Relaxed crystal structures

CaSiP2 (I-42d), relaxed in r2SCAN+rVV10:
{"group": "I-42d", "cell": {"a": 6.593, "c": 7.849}, "sites": [["Ca", "4a", 0, 0, 0], ["Si", "4b", 0, 0, 0.5], ["P", "8d", 0.3274, 0.25, 0.125]]}
